Relaxed structures from a DFT study of one He atom in amorphous AlN

They can include metastable forms, forms that only their symmetry keeps from distorting, and reference structures, such as a clean host or a free molecule. Many lattices were held, and may come from another functional. Learned potentials proposed many of the starting structures, and made any amorphous part.

A cell of the film with one added He (54 Al, 1 He and 54 N atoms), relaxed in r2SCAN+rVV10:
109
Lattice="10.7429 0.1716 0.0752 0.1705 10.4716 0.0191 0.0749 0.0191 10.5014" pbc="T T T"
Al 5.052 0.63 0.12
N 8.505 3.454 0.122
Al 10.515 6.818 0.277
Al 6.954 7.568 0.335
N 5.369 6.692 0.699
N 2.526 7.697 0.745
Al 3.633 3.244 0.759
N 8.515 6.481 0.804
Al 7.885 0.318 0.866
He 6.868 4.817 0.889
Al 4.269 8.17 1.012
N 10.529 8.656 0.998
Al 2.523 5.943 1.244
N 0.659 5.652 1.437
N 7.483 9.076 1.401
N 5.225 3.646 1.598
N 10.553 2.611 1.712
N 2.209 10.469 1.767
Al 9.013 8.175 1.916
Al 1.452 8.715 1.872
N 5.12 0.63 1.958
Al 8.743 2.975 1.989
N 2.362 3.076 2.125
Al 0.728 3.967 2.077
Al 5.196 5.421 2.149
N 7.718 1.496 2.212
Al 1.278 1.555 2.405
Al 5.912 2.214 2.41
N 3.493 5.723 2.849
Al 8.248 5.803 2.79
N 4.475 8.671 2.763
Al 6.181 9.543 2.78
Al 3.809 10.428 2.873
Al 0.4 6.34 3.177
N 9.353 7.144 3.409
N 8.648 4.121 3.478
N 6.499 5.835 3.468
Al 2.774 4.17 3.608
N 1.566 7.811 3.56
Al 3.481 7.345 3.788
N 0.785 4.6 3.894
Al 7.575 1.128 4.07
N 0.867 1.554 4.214
N 6.237 2.438 4.241
N 7.048 9.91 4.338
Al 6.813 4.166 4.374
Al 10.178 3.313 4.616
N 3.759 0.497 4.667
N 8.987 1.81 5.006
N 3.409 3.194 5.016
Al 10.41 0.64 5.101
Al 2.393 1.632 5.226
Al 6.036 6.588 5.185
Al 9.155 7.677 5.172
Al 4.843 2.032 5.284
Al 0.99 8.166 5.32
N 10.116 9.322 5.28
N 4.553 7.729 5.35
Al 0.882 5.217 5.69
N 2.59 5.871 5.804
Al 4.031 9.517 5.819
N 5.838 4.855 5.987
Al 6.838 9.268 6.013
N 10.632 6.926 6.143
N 7.491 7.471 6.128
Al 3.731 4.508 6.261
N 10.723 3.863 6.407
N 2.292 8.904 6.46
Al 3.304 7.247 6.715
Al 8.828 1.634 6.802
Al 9.696 9.72 7.036
N 10.518 0.784 7.066
N 2.381 1.392 7.119
N 5.308 2.287 7.233
N 5.326 9.746 7.165
N 7.938 10.474 7.189
Al 1.249 2.838 7.448
Al 6.409 3.866 7.492
Al 1.621 10.339 7.525
Al 6.103 0.74 7.772
N 8.141 2.973 7.836
N 2.842 3.93 7.808
Al 9.678 4.14 7.923
Al 7.356 6.638 7.884
Al 10.314 7.038 7.995
Al 3.657 2.289 8.197
N 8.986 5.789 8.395
N 3.886 7.226 8.505
N 9.692 8.758 8.596
Al 5.093 8.664 8.685
N 6.393 5.193 8.863
Al 7.978 9.548 8.877
N 0.406 3.393 9.038
N 6.878 8.087 9.038
Al 1.865 4.772 9.147
N 0.943 6.502 9.126
N 1.654 9.705 9.292
Al 2.296 7.84 9.422
Al 8.003 2.129 9.5
Al 4.752 5.839 9.629
N 6.748 0.71 9.662
Al 8.086 5.131 9.95
Al 10.618 9.767 9.932
N 3.68 1.745 10.021
N 9.373 0.838 10.128
N 4.488 9.527 10.213
Al 2.71 0.086 10.395
Al 10.297 2.587 10.414
N 3.258 4.892 10.385

A cell of the film with one added He (54 Al, 1 He and 54 N atoms), relaxed in r2SCAN+rVV10:
109
Lattice="10.7429 0.1716 0.0752 0.1705 10.4716 0.0191 0.0749 0.0191 10.5014" pbc="T T T"
Al 5.011 0.64 0.085
Al 10.504 6.773 0.251
Al 6.957 7.576 0.3
N 5.38 6.706 0.645
Al 3.618 3.259 0.72
N 2.521 7.665 0.72
Al 7.839 0.306 0.823
N 8.455 6.431 0.79
Al 4.256 8.165 0.978
N 10.502 8.62 0.96
Al 2.502 5.896 1.227
N 0.647 5.624 1.415
N 7.476 9.068 1.386
N 10.62 2.443 1.503
N 5.311 3.673 1.462
N 2.227 10.433 1.735
Al 8.833 2.885 1.842
Al 1.44 8.691 1.834
N 5.116 0.65 1.923
Al 8.991 8.138 1.901
Al 5.255 5.428 2.039
N 2.325 3.116 2.074
Al 0.494 3.937 2.114
N 7.718 1.495 2.171
Al 1.313 1.552 2.307
Al 5.944 2.232 2.324
Al 8.308 5.682 2.741
N 4.493 8.666 2.726
N 3.557 5.71 2.807
Al 6.179 9.556 2.751
Al 3.807 10.414 2.828
N 9.195 4.135 3.099
Al 0.396 6.324 3.151
N 9.326 7.111 3.388
N 6.542 5.738 3.477
N 1.565 7.801 3.525
Al 2.734 4.184 3.551
Al 3.481 7.34 3.741
N 0.88 4.639 3.901
Al 7.573 1.157 4.028
N 0.847 1.579 4.132
N 6.195 2.441 4.192
N 7.022 9.95 4.318
Al 6.212 4.2 4.426
N 3.723 0.49 4.621
Al 10.225 3.314 4.561
Al 10.391 0.658 5.035
N 8.974 1.851 4.951
N 3.427 3.206 4.962
Al 9.144 7.684 5.133
Al 2.366 1.654 5.157
Al 6.022 6.644 5.19
N 10.107 9.333 5.221
Al 4.806 1.962 5.259
N 4.532 7.75 5.308
Al 0.983 8.159 5.285
He 8.419 4.998 5.649
Al 0.867 5.238 5.67
N 2.557 5.904 5.815
Al 4.003 9.524 5.787
N 5.636 4.918 6.023
Al 6.83 9.299 5.993
N 10.603 6.937 6.114
N 7.472 7.491 6.11
Al 3.66 4.524 6.243
N 10.698 3.873 6.36
N 2.275 8.911 6.428
Al 8.808 1.659 6.744
Al 3.299 7.266 6.696
N 10.501 0.803 7.005
Al 9.688 9.731 6.98
N 2.361 1.395 7.054
N 5.305 9.756 7.129
N 5.282 2.283 7.188
N 7.927 10.498 7.153
Al 1.222 2.841 7.385
Al 6.35 3.879 7.47
Al 1.599 10.344 7.482
Al 6.08 0.742 7.746
N 8.095 2.994 7.771
N 2.808 3.917 7.776
Al 9.65 4.152 7.888
Al 7.372 6.687 7.895
Al 10.304 7.036 7.966
Al 3.625 2.283 8.155
N 8.969 5.796 8.395
N 3.888 7.244 8.478
N 9.694 8.753 8.525
Al 5.094 8.682 8.662
N 6.373 5.215 8.819
Al 8.018 9.612 8.864
N 0.378 3.393 8.958
N 6.895 8.142 9.019
Al 1.842 4.759 9.118
N 0.934 6.491 9.096
N 1.632 9.702 9.257
Al 7.945 2.125 9.428
Al 2.288 7.826 9.4
N 6.687 0.733 9.624
Al 4.737 5.849 9.588
Al 8.019 5.099 9.948
Al 10.6 9.722 9.89
N 9.277 0.755 10.009
N 3.644 1.748 9.984
N 4.465 9.529 10.187
Al 10.299 2.517 10.266
N 3.257 4.894 10.336
Al 2.685 0.08 10.362
N 8.563 3.435 10.541

A cell of the film with one added He (54 Al, 1 He and 54 N atoms), relaxed in r2SCAN+rVV10:
109
Lattice="10.7071 0.0089 -0.0502 0.0083 10.5959 -0.0357 -0.0521 -0.0339 10.4276" pbc="T T T"
Al 9.738 8.937 0.034
Al 1.834 9.583 0.04
N 4.444 5.426 0.123
Al 3.635 7.253 0.065
Al 4.604 9.988 0.182
Al 6.043 1.77 0.362
N 0.106 6.038 0.439
N 5.099 8.254 0.402
N 4.102 1.985 0.538
Al 6.822 8.684 0.514
Al 0.531 4.226 0.779
Al 8.913 6.196 0.763
Al 3.616 3.825 0.857
N 6.707 3.399 1.007
Al 8.601 3.268 1.124
N 8.427 8.012 1.153
N 0.533 9.004 1.157
N 3.164 10.03 1.322
N 6.483 10.585 1.279
Al 8.49 0.305 1.463
Al 0.904 7.222 1.653
N 2.808 7.116 1.81
Al 4.241 5.951 2.002
Al 3.25 1.127 2.054
N 8.637 4.904 2.066
N 9.004 1.9 2.27
N 3.603 4.366 2.629
Al 6.963 4.405 2.659
Al 3.196 8.709 2.689
N 0.577 3.989 2.772
N 5.871 5.868 2.773
Al 0.596 10.044 2.771
N 10.403 7.022 3.045
Al 8.936 8.239 2.966
N 9.407 10.047 2.998
N 1.55 1.196 3.139
Al 5.701 10.418 3.059
Al 10.675 2.3 3.235
Al 9.962 5.231 3.293
N 4.516 1.234 3.413
N 4.825 8.809 3.64
Al 2.15 4.353 3.799
Al 8.566 0.931 3.857
Al 5.926 7.279 3.911
N 1.667 8.972 3.885
Al 4.891 4.545 4.175
N 6.63 3.539 4.329
N 6.914 0.377 4.437
N 7.669 7.943 4.395
Al 3.027 1.5 4.502
Al 0.807 7.417 4.497
Al 5.796 1.886 4.745
N 9.562 2.025 4.948
N 3.243 3.307 4.966
N 1.632 5.771 4.985
N 9.36 5.084 5.068
N 4.881 6.154 5.267
Al 8.374 3.542 5.396
Al 4.302 9.158 5.42
Al 8.628 6.784 5.517
Al 1.867 9.596 5.634
Al 7.315 9.556 5.585
N 3.302 0.154 5.785
He 0.862 3.207 5.971
Al 3.129 6.245 6.014
N 10.34 7.492 5.966
Al 0.152 5.622 6.201
N 2.857 8.121 6.267
N 5.804 8.925 6.45
Al 9.793 0.949 6.475
N 5.262 2.077 6.578
Al 5.784 7.026 6.63
Al 3.757 3.268 6.703
N 0.58 10.274 6.704
N 8.566 10.169 6.902
N 7.55 6.6 7.033
Al 10.07 8.92 7.129
N 8.138 3.507 7.286
Al 4.129 0.767 7.361
N 3.157 4.907 7.437
Al 1.265 0.936 7.887
N 10.409 1.916 7.934
N 2.745 2.139 7.908
Al 6.497 2.617 7.869
N 0.271 5.023 7.998
Al 7.395 5.037 7.976
Al 3.182 8.314 8.048
N 4.729 7.17 8.182
Al 5.584 8.851 8.345
Al 9.721 3.56 8.354
Al 1.845 4.065 8.404
N 5.826 4.249 8.534
Al 4.441 5.421 8.623
Al 8.108 7.385 8.663
N 4.106 9.992 8.674
Al 7.868 10.566 8.722
N 9.885 8.002 8.795
N 6.648 1.314 9.115
N 7.188 8.895 9.141
Al 0.47 6.674 9.178
N 2.103 7.816 9.44
N 1.346 0.595 9.748
N 7.782 5.8 9.694
Al 10.322 1.397 9.772
Al 2.639 1.918 9.783
N 9.13 0.061 10.19
N 9.844 3.176 10.249
N 2.002 3.655 10.235
Al 6.262 4.793 10.299

A cell of the film with one added He (54 Al, 1 He and 54 N atoms), relaxed in r2SCAN+rVV10:
109
Lattice="10.7071 0.0089 -0.0502 0.0083 10.5959 -0.0357 -0.0521 -0.0339 10.4276" pbc="T T T"
Al 9.742 8.953 0.027
Al 1.836 9.582 0.029
N 4.441 5.41 0.14
Al 3.64 7.244 0.067
Al 4.611 9.973 0.201
Al 6.031 1.772 0.352
N 0.108 6.046 0.424
N 5.105 8.237 0.439
Al 6.827 8.683 0.518
N 4.092 1.984 0.571
Al 0.516 4.235 0.757
Al 8.92 6.207 0.752
Al 3.608 3.816 0.898
N 6.715 3.397 0.994
Al 8.614 3.26 1.101
N 8.434 8.021 1.149
He 0.588 1.717 1.193
N 0.535 9.012 1.156
N 3.16 10.028 1.326
N 6.472 10.593 1.279
Al 8.492 0.322 1.461
Al 0.906 7.225 1.644
N 2.807 7.108 1.811
N 8.653 4.904 2.04
Al 4.247 5.958 2.008
Al 3.246 1.116 2.088
N 8.995 1.915 2.283
Al 6.993 4.398 2.629
N 0.579 3.977 2.749
N 3.643 4.369 2.704
Al 3.197 8.702 2.691
N 5.895 5.88 2.78
Al 0.595 10.03 2.79
N 10.403 7.022 3.034
Al 8.942 8.245 2.961
N 9.404 10.053 2.998
Al 5.691 10.436 3.07
N 1.534 1.144 3.185
Al 10.686 2.304 3.3
Al 9.973 5.226 3.275
N 4.486 1.235 3.457
N 4.826 8.818 3.647
Al 2.13 4.32 3.828
Al 8.563 0.943 3.853
Al 5.948 7.314 3.906
N 1.676 8.951 3.891
Al 5.013 4.667 4.134
N 6.633 3.556 4.314
N 6.911 0.395 4.442
N 7.682 7.957 4.396
Al 2.946 1.43 4.537
Al 0.806 7.405 4.487
Al 5.778 1.903 4.739
N 9.566 2.037 4.951
N 1.639 5.779 4.973
N 2.907 3.179 5.051
N 9.366 5.087 5.051
N 4.892 6.179 5.272
Al 8.382 3.551 5.394
Al 4.305 9.148 5.436
Al 8.641 6.787 5.514
Al 1.869 9.562 5.647
Al 7.319 9.571 5.587
N 3.301 0.12 5.829
Al 3.126 6.237 6.015
N 10.35 7.488 5.963
Al 0.168 5.603 6.186
N 2.867 8.102 6.283
Al 9.811 0.953 6.46
N 5.816 8.924 6.454
N 5.234 2.115 6.552
Al 5.796 7.029 6.644
Al 3.678 3.248 6.661
N 0.575 10.272 6.681
N 8.569 10.184 6.902
N 7.563 6.603 7.031
Al 10.072 8.923 7.12
N 8.133 3.512 7.274
Al 4.147 0.775 7.378
N 3.163 4.903 7.431
Al 1.3 0.939 7.841
N 10.448 1.941 7.887
N 2.773 2.137 7.938
Al 6.477 2.635 7.851
N 0.282 5.022 7.987
Al 7.404 5.043 7.98
Al 3.195 8.31 8.058
N 4.744 7.167 8.201
Al 9.729 3.569 8.323
Al 5.592 8.857 8.345
Al 1.85 4.044 8.399
N 5.837 4.26 8.539
Al 4.441 5.41 8.623
Al 8.114 7.394 8.662
N 4.123 9.986 8.692
Al 7.848 -0.019 8.751
N 9.89 8.012 8.79
N 6.614 1.315 9.088
N 7.191 8.902 9.147
Al 0.477 6.679 9.164
N 2.11 7.81 9.443
N 1.352 0.566 9.686
Al 10.327 1.397 9.701
N 7.781 5.815 9.694
Al 2.645 1.899 9.79
N 9.129 0.082 10.18
N 9.833 3.179 10.205
N 2 3.642 10.249
Al 6.266 4.796 10.295

A cell of the film with one added He (54 Al, 1 He and 54 N atoms), relaxed in r2SCAN+rVV10:
109
Lattice="10.7071 0.0089 -0.0502 0.0083 10.5959 -0.0357 -0.0521 -0.0339 10.4276" pbc="T T T"
Al 9.755 8.938 0.017
Al 1.859 9.572 0.04
N 4.458 5.399 0.141
Al 3.648 7.226 0.064
Al 4.648 9.94 0.212
Al 6.037 1.781 0.293
N 0.126 6.03 0.417
N 5.124 8.197 0.433
Al 6.842 8.656 0.503
N 4.114 1.989 0.577
Al 8.945 6.194 0.736
Al 0.546 4.219 0.766
N 6.741 3.416 0.947
Al 3.636 3.814 0.918
Al 8.632 3.256 1.093
N 8.451 8.003 1.138
N 0.548 8.987 1.143
N 6.462 10.559 1.249
N 3.192 10.001 1.322
Al 8.493 0.294 1.451
Al 0.917 7.206 1.636
N 2.816 7.094 1.812
N 8.678 4.898 2.031
Al 4.267 5.961 2.01
Al 3.242 1.098 2.064
N 9.005 1.893 2.261
He 6.548 1.934 2.6
Al 7.018 4.419 2.605
N 0.599 3.977 2.735
N 3.681 4.368 2.742
Al 3.197 8.69 2.694
N 5.924 5.897 2.771
Al 0.595 10.021 2.753
Al 8.953 8.228 2.949
N 10.417 7.013 3.028
N 9.407 10.034 2.982
N 1.516 1.128 3.07
Al 5.675 10.413 3.067
Al -0.005 2.28 3.276
Al 9.995 5.218 3.269
N 4.454 1.209 3.467
N 4.825 8.803 3.649
Al 2.135 4.3 3.837
Al 8.587 0.917 3.853
Al 5.966 7.324 3.905
N 1.676 8.962 3.89
Al 5.082 4.708 4.124
N 6.645 3.567 4.313
N 6.912 0.388 4.433
N 7.697 7.953 4.39
Al 2.902 1.385 4.516
Al 0.819 7.401 4.48
Al 5.763 1.894 4.746
N 9.589 2.019 4.936
N 9.385 5.078 5.043
N 1.657 5.777 4.964
N 2.739 3.097 5.078
N 4.907 6.184 5.268
Al 8.407 3.537 5.381
Al 4.308 9.136 5.437
Al 8.66 6.779 5.504
Al 7.327 9.565 5.579
Al 1.871 9.542 5.662
N 3.299 0.101 5.827
Al 3.139 6.23 6.009
N 10.367 7.478 5.958
Al 0.188 5.587 6.179
N 2.876 8.086 6.284
N 5.825 8.914 6.446
Al 9.829 0.946 6.463
N 5.207 2.123 6.539
Al 3.619 3.215 6.629
Al 5.812 7.02 6.642
N 0.594 10.258 6.712
N 8.583 10.169 6.887
N 7.58 6.596 7.017
Al 10.082 8.91 7.117
N 8.15 3.498 7.263
Al 4.138 0.767 7.381
N 3.17 4.883 7.414
Al 6.474 2.64 7.821
Al 1.293 0.927 7.885
N 10.438 1.908 7.921
N 2.769 2.118 7.958
N 0.291 5.005 7.984
Al 7.428 5.035 7.962
Al 3.206 8.297 8.058
N 4.753 7.153 8.191
Al 9.742 3.546 8.329
Al 5.601 8.848 8.334
Al 1.861 4.041 8.405
N 5.856 4.265 8.52
Al 4.447 5.393 8.609
Al 8.13 7.386 8.647
N 4.131 9.972 8.694
Al 7.871 10.567 8.698
N 9.904 7.999 8.783
N 6.621 1.306 9.045
N 7.201 8.891 9.132
Al 0.489 6.666 9.159
N 2.122 7.797 9.441
N 7.81 5.808 9.675
N 1.359 0.583 9.756
Al 10.341 1.387 9.761
Al 2.652 1.912 9.815
N 9.129 0.063 10.174
N 9.868 3.167 10.225
N 2.032 3.659 10.255
Al 6.286 4.809 10.267

A cell of the film with one added He (54 Al, 1 He and 54 N atoms), relaxed in r2SCAN+rVV10:
109
Lattice="10.7071 0.0089 -0.0502 0.0083 10.5959 -0.0357 -0.0521 -0.0339 10.4276" pbc="T T T"
Al 1.726 9.635 0.038
N 4.427 5.377 0.133
Al 3.511 7.182 0.062
Al 5.936 1.674 0.348
Al 4.474 9.84 0.266
N 0.028 6.099 0.416
N 4.013 2.068 0.624
N 4.985 8.085 0.588
Al 6.696 8.713 0.571
Al 0.48 4.273 0.758
Al 8.845 6.208 0.778
N 6.739 3.307 0.993
Al 3.554 3.871 0.953
Al 8.639 3.168 1.087
N 5.977 10.528 1.139
N 8.356 8.06 1.2
N 0.344 9.164 1.16
N 3.006 10.004 1.366
Al 9.593 0.194 1.513
Al 0.833 7.263 1.635
N 2.71 7.071 1.802
He 7.886 10.522 1.786
N 8.683 4.838 2.028
Al 4.331 6.054 1.96
Al 3.241 1.123 2.083
N 9.28 1.847 2.214
Al 7.01 4.374 2.596
N 0.63 4.032 2.744
N 3.694 4.469 2.748
Al 3.235 8.637 2.667
N 5.97 5.906 2.77
N 10.397 7.035 3.04
Al 8.984 8.286 3.002
Al 0.813 10.033 2.955
Al 5.614 10.449 3.004
N 1.574 1.169 3.175
N 9.659 10.03 3.227
Al 9.984 5.23 3.272
Al 0.081 2.345 3.356
N 4.46 1.253 3.479
N 4.831 8.815 3.65
Al 8.641 0.939 3.79
Al 2.164 4.371 3.841
Al 5.989 7.345 3.9
N 1.795 8.893 3.953
Al 5.077 4.741 4.104
N 6.948 0.399 4.305
N 6.654 3.565 4.291
N 7.704 7.997 4.409
Al 0.816 7.404 4.489
Al 2.952 1.439 4.564
Al 5.799 1.906 4.691
N 9.565 2.072 4.926
N 9.368 5.11 5.047
N 1.647 5.804 4.99
N 2.773 3.163 5.088
N 4.907 6.213 5.263
Al 8.391 3.564 5.377
Al 4.292 9.161 5.432
Al 8.642 6.804 5.52
Al 7.324 9.616 5.544
Al 1.881 9.539 5.722
N 3.29 0.127 5.869
Al 3.136 6.253 6.021
N 10.353 7.508 5.959
Al 0.172 5.62 6.179
N 2.887 8.099 6.33
Al 9.813 0.979 6.44
N 5.822 8.965 6.438
N 5.225 2.124 6.499
Al 3.655 3.253 6.644
Al 5.786 7.06 6.643
N 0.57 10.278 6.714
N 8.547 10.222 6.898
N 7.539 6.599 7.022
Al 10.033 8.944 7.104
N 8.127 3.52 7.258
Al 4.169 0.791 7.423
N 3.175 4.924 7.426
Al 1.323 0.975 7.835
N 10.478 1.992 7.837
Al 6.461 2.631 7.814
N 2.8 2.157 7.971
Al 7.381 5.035 7.975
N 0.274 5.052 7.977
Al 3.185 8.312 8.1
N 4.76 7.19 8.22
Al 9.73 3.602 8.288
Al 5.585 8.916 8.309
Al 1.851 4.094 8.398
N 5.825 4.239 8.524
Al 4.458 5.42 8.623
Al 8.028 7.375 8.659
N 9.811 7.981 8.741
N 4.081 9.954 8.731
Al 7.807 0.006 8.774
N 6.526 1.297 9.036
Al 0.409 6.677 9.141
N 7.15 8.906 9.198
N 2.023 7.833 9.448
Al 10.323 1.452 9.632
N 1.326 0.643 9.721
N 7.73 5.807 9.705
Al 2.607 1.981 9.829
N 9.16 0.092 10.13
N 9.828 3.199 10.169
N 1.966 3.734 10.246
Al 6.25 4.712 10.29
Al 9.525 8.856 10.347

A cell of the film with one added He (54 Al, 1 He and 54 N atoms), relaxed in r2SCAN+rVV10:
109
Lattice="10.6413 0.0324 0.0757 0.0326 10.4312 -0.0131 0.0766 -0.0125 10.5771" pbc="T T T"
Al 8.027 2.435 0.247
N 0.07 7.603 0.163
Al 9.361 9.023 0.223
N 3.683 2.513 0.43
N 0.296 4.586 0.422
Al 3.341 9.024 0.431
Al 9.643 6.077 0.58
N 0.831 1.349 0.929
Al 5.583 2.255 0.908
N 4.949 9.483 0.951
N 6.931 3.655 1.132
N 3.023 5.258 1.364
Al 0.106 3.058 1.489
N 5.96 6.117 1.587
Al 7.145 7.568 1.67
N 9.082 2.231 1.839
Al 0.58 8.175 1.863
Al 1.286 5.245 1.954
N 2.215 9.057 1.993
N 9.711 9.469 2.033
Al 3.084 3.372 2.051
Al 10.102 0.769 2.194
N 8.633 6.314 2.258
Al 1.903 0.408 2.368
Al 7.258 4.98 2.448
N 6.022 1.404 2.53
Al 4.416 5.667 2.522
Al 5.563 10.039 2.492
N 1.282 3.62 2.841
N 0.706 6.638 2.999
N 6.931 8.872 2.962
N 3.016 1.615 3.051
Al 7.62 2.292 3.053
N 4.521 3.904 3.269
Al 4.66 2.025 3.524
Al 8.48 9.594 3.501
He 9.761 4.277 3.622
Al 3.122 8.483 3.554
N 0.486 0.736 3.772
Al 9.627 6.796 3.823
N 3.729 6.698 3.935
N 4.472 9.576 3.957
Al 1.698 2.315 4.123
N 7.354 3.956 4.128
N 8.225 0.952 4.317
Al 1.896 6.513 4.476
Al 6.032 8.566 4.526
N 9.347 8.519 4.699
Al 5.597 3.932 4.784
N 1.793 8.37 4.89
Al 0.317 9.434 4.925
Al 9.828 1.328 5.183
N 5.144 1.954 5.312
N 6.491 6.979 5.334
Al 4.415 0.011 5.57
Al 6.844 1.04 5.591
Al 8.527 4.426 5.601
N 9.425 6.064 5.602
Al 4.759 6.524 5.562
Al 8.202 7.493 5.938
N 6.184 9.812 5.856
N 2.083 2.569 5.98
N 9.776 2.978 5.959
N 1.63 5.462 5.965
Al 0.713 3.85 6.397
N 4.716 4.624 6.381
N 10.6 0.187 6.518
Al 3.931 2.731 6.53
Al 2.36 8.472 6.644
N 3.036 10.249 6.79
Al 0.197 6.334 6.884
N 3.744 7.237 6.981
Al 1.558 1.092 7.088
Al 3.063 5.504 7.185
N 7.781 4.222 7.296
N 7.354 1.204 7.386
Al 8.636 2.491 7.48
Al 6.917 9.712 7.498
N 0.782 7.998 7.638
N 8.287 8.379 7.631
Al 6.123 4.896 7.81
Al 9.979 9.318 7.761
N 10.676 4.832 8.027
N 4.343 1.898 8.163
Al 3.903 0.066 8.428
Al 4.647 7.681 8.59
N 5.476 9.424 8.65
Al 6.194 1.982 8.679
Al 9.003 4.556 8.745
N 1.348 2.114 8.813
N 2.852 4.692 8.889
N 5.977 6.441 8.871
Al 7.609 7.324 9.144
Al 1.068 4.008 9.241
N 9.184 2.679 9.312
N 5.843 3.785 9.27
Al 4.069 3.33 9.368
Al 1.309 8.482 9.438
N 10.202 10.006 9.456
Al 10.507 1.339 9.678
N 2.635 10.111 9.71
N 3.127 7.595 9.807
N 8.362 5.762 9.922
N 6.717 1.21 10.292
Al 2.363 1.397 10.292
Al 3.057 5.894 10.281
Al 6.308 9.798 10.329
Al 6.548 5.117 10.485
N 7.672 8.483 10.618

A cell of the film with one added He (54 Al, 1 He and 54 N atoms), relaxed in r2SCAN+rVV10:
109
Lattice="10.6413 0.0324 0.0757 0.0326 10.4312 -0.0131 0.0766 -0.0125 10.5771" pbc="T T T"
Al 8.013 2.449 0.223
N 0.089 7.591 0.165
Al 9.382 9.001 0.226
N 3.675 2.525 0.432
N 0.293 4.579 0.424
Al 3.355 9.027 0.437
Al 9.647 6.07 0.572
N 0.831 1.359 0.94
Al 5.573 2.26 0.903
N 4.972 9.47 0.955
N 6.925 3.66 1.12
He 7.73 0.145 1.428
N 3.003 5.257 1.383
Al 0.071 3.067 1.51
N 5.961 6.116 1.583
Al 7.135 7.573 1.665
N 9.067 2.212 1.82
Al 0.598 8.173 1.869
Al 1.262 5.244 1.971
N 2.23 9.065 1.996
N 9.742 9.447 2.046
Al 3.067 3.382 2.059
Al 10.108 0.76 2.198
N 8.645 6.304 2.252
Al 1.904 0.414 2.372
Al 7.271 4.978 2.434
N 6.004 1.414 2.53
Al 4.416 5.67 2.524
Al 5.559 10.04 2.504
N 1.217 3.635 2.88
Al 7.618 2.292 3.046
N 0.718 6.649 3.006
N 6.931 8.862 2.976
N 2.996 1.646 3.051
N 4.519 3.913 3.275
Al 4.648 2.037 3.526
Al 8.492 9.568 3.515
Al 3.124 8.487 3.559
N 0.487 0.73 3.777
Al 9.639 6.776 3.819
N 3.739 6.706 3.938
N 4.467 9.587 3.961
Al 1.672 2.32 4.133
N 7.374 3.953 4.109
N 8.224 0.94 4.305
Al 1.905 6.515 4.48
Al 6.028 8.557 4.532
N 9.357 8.502 4.711
Al 5.612 3.937 4.781
N 1.8 8.371 4.896
Al 0.32 9.428 4.931
Al 9.824 1.318 5.178
N 5.146 1.957 5.309
N 6.494 6.97 5.342
Al 4.415 0.015 5.576
Al 6.843 1.034 5.581
Al 8.549 4.414 5.576
N 9.439 6.051 5.596
Al 4.76 6.518 5.567
N 9.783 2.97 5.948
Al 8.209 7.481 5.938
N 6.18 9.808 5.855
N 2.081 2.57 5.982
N 1.639 5.465 5.969
Al 0.714 3.855 6.388
N 4.718 4.627 6.377
N 10.598 0.184 6.521
Al 3.929 2.739 6.523
Al 2.365 8.473 6.648
N 3.034 10.251 6.794
Al 0.206 6.333 6.886
N 3.746 7.238 6.986
Al 1.556 1.095 7.091
Al 3.064 5.507 7.193
N 7.785 4.221 7.275
N 7.352 1.204 7.375
Al 8.636 2.489 7.469
Al 6.92 9.711 7.494
N 0.788 7.998 7.644
N 8.292 8.376 7.628
Al 6.13 4.904 7.797
Al 9.983 9.316 7.766
N 10.678 4.83 8.022
N 4.334 1.906 8.156
Al 3.902 0.073 8.429
Al 4.65 7.678 8.594
N 5.472 9.423 8.642
Al 6.183 1.995 8.658
Al 9.002 4.556 8.729
N 1.345 2.111 8.818
N 2.845 4.697 8.896
N 5.986 6.445 8.867
Al 7.617 7.324 9.141
Al 1.063 4.002 9.242
N 9.182 2.68 9.299
N 5.839 3.796 9.254
Al 4.066 3.337 9.366
Al 1.323 8.48 9.442
N 10.206 10.003 9.465
Al 10.503 1.341 9.685
N 2.645 10.115 9.721
N 3.136 7.594 9.818
N 8.367 5.759 9.914
N 6.691 1.226 10.264
Al 2.359 1.402 10.299
Al 3.034 5.893 10.296
Al 6.303 9.8 10.309
Al 6.544 5.123 10.473
N 7.681 8.484 10.613
